Relaxed point defects in TaVO5 (Pnma)

Each is one defect in a periodic cell, named by the atoms that it adds and removes. Nearby atoms may have rearranged, and its site needn't be the most stable one. Unless it was free, the lattice is the bulk crystal's, which may come from another functional.

One O vacancy (O79Ta16V16, net moment 2 μB), relaxed in r2SCAN:
111
Lattice="0 11.0988 6.9753 0 22.1976 0 -11.8961 -11.0988 -13.9506" pbc="T T T"
Ta -11.051 12.772 -11.785
Ta -11.232 -4.143 -11.555
Ta -11.19 1.379 -11.579
Ta -11.21 6.957 -11.531
O -9.43 -4.15 -10.716
O -9.487 12.454 -10.652
O -9.481 1.43 -10.646
O -9.517 6.915 -10.561
O -11.865 8.517 -10.552
O -11.768 -5.682 -10.53
O -11.838 -2.808 -10.339
O -10.882 4.137 -8.406
O -11.007 9.729 -8.248
O -11.001 15.258 -8.188
O -11.012 -1.299 -8.118
O -8.291 4.228 -7.217
O -8.389 9.656 -7.164
O -8.418 15.271 -7.163
O -8.418 -1.283 -7.133
O -5.997 -2.765 -6.977
O -5.948 0 -6.975
O -5.948 11.099 -6.975
O -5.976 13.876 -6.985
O -6.02 16.646 -6.973
V -9.999 4.403 -6.924
V -10.069 9.734 -6.789
V -10.083 15.275 -6.745
V -10.079 20.837 -6.694
O -10.467 5.755 -6.029
Ta -5.314 -4.168 -5.87
Ta -5.227 1.377 -5.877
O -10.408 2.967 -5.883
Ta -5.214 6.93 -5.862
O -10.541 8.418 -5.851
O -10.372 11.142 -5.909
Ta -5.261 12.505 -5.891
O -10.427 13.87 -5.887
O -10.374 19.396 -5.885
O -10.458 16.639 -5.791
O -10.534 22.141 -5.652
O -6.841 1.373 -4.709
O -6.818 6.952 -4.706
O -6.87 12.48 -4.731
O -6.963 18.067 -4.744
O -4.53 -2.777 -4.573
O -4.454 -0.019 -4.586
O -4.434 2.763 -4.615
O -4.442 5.55 -4.582
O -4.433 8.344 -4.594
O -4.468 11.104 -4.605
O -4.485 13.879 -4.598
O -4.564 16.642 -4.558
V -4.109 -1.405 -3.69
V -4.111 4.149 -3.689
V -4.103 9.734 -3.697
V -4.091 15.262 -3.71
V -7.785 6.95 -3.286
V -7.787 12.504 -3.285
V -7.805 18.034 -3.266
V -7.793 23.563 -3.279
O -7.454 5.549 -2.393
O -7.462 8.336 -2.36
O -7.442 11.118 -2.389
O -7.366 13.876 -2.402
O -7.332 16.654 -2.417
O -7.411 19.418 -2.378
O -7.428 22.192 -2.37
O -7.463 24.952 -2.381
O -5.078 4.147 -2.27
O -5.055 9.726 -2.266
O -4.933 15.229 -2.231
O -5.026 20.817 -2.244
O -1.362 11.156 -1.323
O -1.439 16.658 -1.184
O -1.524 -0.043 -1.067
O -1.355 2.681 -1.124
O -1.489 8.132 -1.092
Ta -6.669 9.722 -1.098
O -1.522 13.9 -1.091
Ta -6.582 15.266 -1.106
O -1.469 19.427 -1.088
Ta -6.635 20.792 -1.084
Ta -6.682 26.366 -1.113
O -1.429 5.343 -0.947
V -1.817 12.459 -0.281
V -1.813 18.021 -0.23
V -1.827 23.563 -0.187
V -1.897 6.696 -0.051
O -5.899 13.864 0.002
O -5.876 16.65 -0.002
O -5.92 19.421 0.009
O -3.605 6.871 0.242
O -3.478 12.382 0.157
O -3.478 18.026 0.188
O -3.507 23.641 0.189
O -0.884 12.398 1.142
O -0.895 18.039 1.213
O -0.89 23.568 1.273
O -1.014 6.962 1.431
O -0.058 13.906 3.364
O 0 11.099 3.488
O -0.128 16.781 3.554
O -0.032 24.78 3.576
O -2.379 26.381 3.586
O -2.415 9.669 3.671
O -2.466 15.249 3.74
O -2.41 20.843 3.677
Ta -0.706 9.72 4.603
Ta -0.664 15.242 4.58
Ta -0.686 26.34 4.556
Ta -0.846 20.525 4.809
